Relaxed point defects in Sr5Ga6O14 (P21/c)

Each is one defect in a periodic cell, named by the atoms that it adds and removes. Nearby atoms may have rearranged, and its site needn't be the most stable one. Unless it was free, the lattice is the bulk crystal's, which may come from another functional.

La in place of one Sr atom (Ga24LaO56Sr19, charge -1), loosely relaxed in r2SCAN:
100
Lattice="8.1561 -8.1903 -0.0255 -8.1561 -8.1903 0.0255 -7.7474 0 -10.8604" pbc="T T T"
Sr -12.589 -10.261 -10.833
Sr -9.041 -11.527 -10.537
Sr -8.979 -3.43 -10.543
O -8.662 -14.203 -9.863
O -8.588 -5.88 -9.86
O -3.046 -11.567 -9.586
O -11.158 -11.82 -9.55
O -4.975 -14.178 -9.391
O -11.272 -8.274 -9.43
O -3.064 -8.327 -9.398
O -14.167 -8.783 -9.294
O -8.587 -9.594 -9.175
O -4.983 -6.024 -9.206
O -6.675 -11.76 -9.094
O -0.483 -9.749 -9.103
O -5.817 -9.05 -9.132
O -6.383 -3.417 -9.095
Ga -12.855 -7.68 -8.596
Ga -4.649 -7.739 -8.547
Ga -6.957 -1.818 -8.275
Ga -7.029 -10.122 -8.246
Ga -1.862 -8.959 -8.151
Ga -10.014 -8.873 -8.231
Ga -5.698 -13.018 -8.124
Ga -0.524 -6.046 -8.07
Ga -8.686 -5.969 -8.048
Ga -5.633 -4.75 -8.037
Ga -2.91 -11.769 -7.778
Ga -2.815 -3.622 -7.782
O -7.035 -13.884 -7.184
O -9.17 -7.56 -7.204
O -1.06 -7.6 -7.181
O -7.075 -5.51 -7.156
O -9.817 -4.793 -7.159
O -1.556 -4.8 -7.136
O -10.56 -10.155 -6.994
O -4.492 -12.306 -6.945
O -2.444 -10.184 -6.876
O -4.368 -4.154 -6.853
O -4.549 -15.929 -6.824
O -4.524 -7.728 -6.736
O 1.161 -9.963 -6.482
O -7.067 -10.056 -6.436
Sr -6.606 -7.366 -5.717
Sr 1.592 -7.464 -5.646
Sr -3.079 -14.473 -5.471
Sr 0.078 -12.191 -5.491
Sr -3.141 -6.116 -5.47
Sr 0.22 -4.177 -5.45
Sr -4.541 -2.021 -5.465
Sr -4.628 -10.231 -5.389
Sr -9.076 -9.016 -5.143
Sr -1.109 -8.85 -5.021
O -0.818 -6.324 -4.469
O -8.767 -6.345 -4.441
O -3.004 -0.474 -4.382
O -3.255 -8.662 -4.082
O -3.278 -12.261 -4.002
O -3.371 -3.932 -4.003
O 1.948 -11.605 -3.863
O 2.987 -6.332 -3.905
O -5.256 -6.234 -3.871
O -6.116 -11.667 -3.808
O -6.645 -8.886 -3.666
O -0.665 -2.706 -3.675
O -0.735 -10.781 -3.648
O 1.278 -8.745 -3.532
Ga -4.862 -12.857 -3.137
Ga -4.924 -4.534 -3.132
Ga -7.173 -10.501 -2.823
Ga 0.93 -10.422 -2.841
Ga -2.151 -3.334 -2.754
Ga -0.784 -14.522 -2.654
Ga -2.117 -11.62 -2.736
Ga -5.857 -7.526 -2.659
Ga 4.81 -8.587 -2.6
Ga -0.788 -6.262 -2.644
Ga 2.436 -7.593 -2.469
Ga -3.034 -8.703 -2.29
O 0.893 -6.451 -1.965
O -1.975 -15.659 -1.794
O -1.174 -12.908 -1.765
O -1.713 -7.582 -1.667
O -7.313 -6.813 -1.747
O -1.549 -4.779 -1.749
O -2.709 -10.363 -1.49
O -2.679 -2.037 -1.525
O -4.601 -8.075 -1.432
O 3.527 -4.524 -1.368
O -4.768 -4.459 -1.32
O 1.015 -10.551 -1.009
O 0.884 -2.383 -1.034
O 2.651 -7.783 -0.564
Sr 1.283 -13.122 -0.34
Sr 1.504 -4.987 -0.261
La 3.377 -10.098 -0.127
Sr 7.931 -8.3 -0.142
Sr 0.228 -8.157 -0.105
Sr -3.288 -6.153 -0.131
Sr 4.793 -6.169 -0.045

La in place of one Sr atom (Ga48LaO112Sr39, charge +1), relaxed in r2SCAN:
200
Lattice="-7.7474 8.1903 -10.8604 -7.7474 -8.1903 -10.8604 -8.5647 8.1903 10.9115" pbc="T T T"
O -14.8 2.628 -18.06
Sr -14.39 0.747 -16.625
Sr -12.374 -2.027 -16.259
Sr -15.706 4.095 -16.272
O -16.6 1.806 -15.253
O -10.971 -0.473 -14.957
O -11.048 -4.011 -14.84
O -13.007 1.949 -14.791
O -19.213 4.18 -14.815
O -11.056 4.184 -14.839
O -13.905 4.766 -14.639
O -14.437 -0.635 -14.526
Ga -12.63 3.605 -13.984
Ga -14.949 5.969 -13.67
Ga -9.839 -3.392 -13.601
Ga -17.997 4.797 -13.58
Ga -9.839 4.804 -13.607
Ga -13.607 0.707 -13.536
Ga -16.657 1.874 -13.439
Ga -10.815 -0.489 -13.158
O -15.01 1.486 -12.605
O -17.171 3.459 -12.582
O -9.005 3.465 -12.613
O -9.542 0.676 -12.503
O -10.428 -2.143 -12.345
O -12.391 0.084 -12.303
O -18.598 6.039 -12.325
O -10.432 6.049 -12.349
O -12.477 3.625 -12.184
O -15.007 5.905 -11.856
Sr -14.594 3.358 -11.176
Sr -11.086 2.071 -10.881
Sr -7.775 8.144 -10.881
Sr -12.581 -2.06 -10.812
Sr -15.895 0.014 -10.823
Sr -7.782 0.052 -10.835
Sr -20.725 6.123 -10.78
Sr -12.576 6.123 -10.812
Sr -15.895 8.184 -10.839
Sr -9.089 -3.346 -10.518
Sr -17.206 4.843 -10.491
Sr -9.065 4.826 -10.512
O -8.631 -5.89 -9.844
O -16.808 2.29 -9.812
O -8.647 2.291 -9.833
O -11.185 -3.616 -9.507
O -19.326 4.558 -9.488
O -11.179 4.564 -9.507
O -11.252 -0.088 -9.393
O -19.414 8.105 -9.373
O -11.257 8.107 -9.391
O -13.211 2.146 -9.342
O -14.101 -0.672 -9.19
O -22.271 7.532 -9.175
O -14.107 7.521 -9.193
O -8.625 -1.491 -9.091
O -14.641 4.73 -9.079
O -16.797 6.709 -9.061
O -8.647 6.691 -9.083
Ga -12.827 0.493 -8.535
Ga -20.988 8.684 -8.519
Ga -12.833 8.681 -8.536
Ga -6.978 -1.881 -8.267
Ga -6.992 6.32 -8.253
Ga -10.037 -0.708 -8.159
Ga -15.15 6.319 -8.223
Ga -10.045 7.484 -8.157
Ga -13.809 3.391 -8.087
Ga -18.201 7.488 -8.135
Ga -8.703 -5.965 -8.029
Ga -16.857 2.231 -7.998
Ga -8.704 2.226 -8.017
Ga -11.022 -3.603 -7.707
Ga -19.175 4.588 -7.687
Ga -11.022 4.586 -7.707
O -9.2 0.629 -7.171
O -15.211 2.609 -7.156
O -7.053 2.612 -7.187
O -9.208 8.828 -7.174
O -15.216 10.795 -7.168
O -9.746 -4.765 -7.06
O -17.379 8.832 -7.14
O -17.902 3.429 -7.028
O -9.749 3.424 -7.048
O -10.636 -1.949 -6.904
O -12.594 4.008 -6.85
O -18.803 6.245 -6.882
O -10.643 6.242 -6.901
O -12.671 0.48 -6.736
O -20.838 8.678 -6.72
O -12.676 8.664 -6.737
O -7.03 -1.813 -6.459
O -15.212 6.389 -6.409
O -7.05 6.387 -6.438
Sr -6.645 0.743 -5.755
Sr -14.781 0.746 -5.73
Sr -14.792 8.93 -5.733
Sr -12.782 -2.027 -5.368
Sr -4.626 -2.022 -5.381
Sr -11.286 2.04 -5.422
Sr -16.112 4.107 -5.395
Sr -7.946 4.103 -5.416
Sr -12.787 6.16 -5.378
Sr -19.429 10.223 -5.416
Sr -11.272 10.217 -5.438
Sr -9.263 -0.732 -5.071
Sr -9.254 7.456 -5.078
Sr -17.417 7.453 -5.048
O -16.998 1.812 -4.377
O -8.854 1.821 -4.394
O -17.001 10.003 -4.374
O -11.383 -0.47 -4.066
O -3.224 -0.464 -4.098
O -11.375 7.702 -4.067
O -13.4 1.963 -3.853
O -5.258 1.95 -3.932
O -11.479 4.184 -3.914
O -13.392 10.115 -3.881
O -14.316 4.765 -3.752
O -6.157 4.768 -3.769
O -14.316 12.936 -3.759
O -6.687 -0.635 -3.669
O -8.851 -2.604 -3.646
O -14.828 -0.646 -3.647
O -16.998 5.594 -3.6
O -8.858 5.591 -3.627
O -14.849 7.558 -3.64
Ga -13.052 3.623 -3.055
Ga -4.877 3.604 -3.127
Ga -13.035 11.785 -3.098
Ga -15.346 5.971 -2.788
Ga -7.2 5.972 -2.802
Ga -15.354 14.146 -2.795
Ga -5.857 0.706 -2.678
Ga -10.249 4.8 -2.702
Ga -14.009 0.685 -2.643
Ga -17.063 1.87 -2.565
Ga -8.905 1.877 -2.58
Ga -14.022 8.885 -2.637
Ga -17.062 10.07 -2.56
Ga -11.218 -0.497 -2.269
Ga -3.072 -0.489 -2.299
Ga -11.214 7.702 -2.276
O -15.421 1.455 -1.723
O -7.256 1.493 -1.748
O -17.546 3.469 -1.7
O -9.44 3.455 -1.708
O -15.415 9.674 -1.711
O -9.946 0.668 -1.616
O -1.805 0.682 -1.645
O -9.966 8.866 -1.603
O -12.785 0.098 -1.403
O -4.644 0.089 -1.44
O -10.889 6.037 -1.433
O -12.825 8.184 -1.404
O -4.705 3.625 -1.328
O -12.878 11.798 -1.299
O -12.92 3.753 -1.235
O -15.305 5.917 -0.959
O -7.272 5.897 -0.987
O -15.403 14.091 -0.98
Sr -15.065 3.285 -0.269
Sr -6.813 3.353 -0.322
Sr -14.997 11.563 -0.303
Sr -11.482 2.039 -0.027
Sr -3.322 2.061 -0.015
La -12.999 6.078 0.045
Sr -11.473 10.281 0.017
Sr -9.426 4.808 0.399
O -9.08 2.292 1.039
O -11.628 4.723 1.369
O -5.464 2.147 1.515
O -13.589 2.16 1.534
O -11.693 8.045 1.457
O -13.624 10.328 1.535
O -14.469 7.473 1.628
O -6.903 4.727 1.779
O -14.954 4.754 1.76
O -9.051 6.703 1.796
O -15.037 12.924 1.801
Ga -13.244 8.68 2.334
Ga -7.402 6.321 2.638
Ga -10.455 7.485 2.715
Ga -14.205 3.388 2.794
Ga -6.063 3.39 2.77
Ga -14.217 11.58 2.793
Ga -9.113 2.216 2.854
Ga -11.437 4.618 3.186
O -9.645 8.832 3.704
O -10.161 3.444 3.784
O -12.997 4.017 4.025
O -4.849 4.01 4.006
O -11.054 6.26 3.987
O -12.999 12.194 4.027
O -13.101 8.657 4.128
O -7.464 6.39 4.451
Sr -11.687 10.212 5.438
Sr -8.373 4.101 5.455
Sr -9.673 7.462 5.811
O -9.257 5.586 7.231
